Cu2SnSiBr12 (P-1)

Cu2SnSiBr12 was modelled from CuSiF6 (P-1; itself a constructed crystal) by replacing 50% of the Si by Sn in an ordered pattern, then replacing F by Br.

How was it computed?
Structure relaxed by r2SCAN in the program VASP. Also run on that structure: local-orbital LDA+U (GPAW; U = 5.0 eV on Cu 3d). Relaxed separately: PBEsol (VASP).

Computing times, on virtual CPUs of a shared Intel Xeon server
Method | k-points | One run
r2SCAN (VASP) | 5×5×3 | not given
r2SCAN (GPAW) | 5×5×3 | 12 min on 8 CPUs
PBEsol (VASP) | 5×5×3 | not given
LDA+U (GPAW) | 5×5×3 | 4.1 min on 2 CPUs
PBEsol+DMFT (w2dynamics) | 6×6×4 | not given
One run is the wall time to compute the 16-atom cell from scratch, at fixed geometry with those k-points, plus any analysis of its bands, orbitals and charges, which differs between methods. DMFT's k-points and times are for primitive cells, which can have fewer atoms, and one run covers its bands and all the iterations of its loop.

An atom moved by 0.9 Å as the cell relaxed, so its bonds may not be those that it was built with. The cell's proportions changed by 49% as it relaxed. The formation energy's elemental references include the Br2 molecule. The density of states is a broadened average over interpolated bands, and can be 20% or more from the value at the Fermi level itself.

What does the calculation predict?
Formation energy (eV/atom): r2SCAN gives −0.607, PBEsol gives −0.554
Volume per atom (Å³): r2SCAN gives 30.76, PBEsol gives 29.93
Density of states within 0.4 eV of E_F (states/eV per atom): r2SCAN gives 0.35, PBEsol gives 0.36, LDA+U gives 0.41

It has no band gap in r2SCAN, and the states at the Fermi level are mainly Br p and Cu d. The machine-learned potential SevenNet-0 has no result, as it relaxes the crystal to another structure. Dynamical mean-field theory (PBEsol+DMFT in w2dynamics; U = 9.4 eV and J = 0.98 eV on Cu d; a static U of 3 eV on Br p) describes the paramagnet at 600 K. Such results depend on U and J, and some true Mott insulators stay metals. The paramagnet is a Fermi liquid. It has a mass enhancement of 1.0 and no large unscreened d moment.

Where are the atoms?
Triclinic, P-1 (No. 2), with a = 7.424 Å, b = 7.647 Å, c = 9.479 Å, α = 79.5°, β = 88.2°, γ = 68.5°
Br 2i (0.891, 0.326, 0.012), 2i (0.639, 0.168, 0.475), 2i (0.530, 0.620, 0.247), 2i (0.010, 0.110, 0.728), 2i (0.452, 0.195, 0.112), 2i (0.053, 0.271, 0.393)
Sn 1e (1/2, 1/2, 0)
Si 1b (0, 0, 1/2)
Cu 1a (0, 0, 0), 1h (1/2, 1/2, 1/2)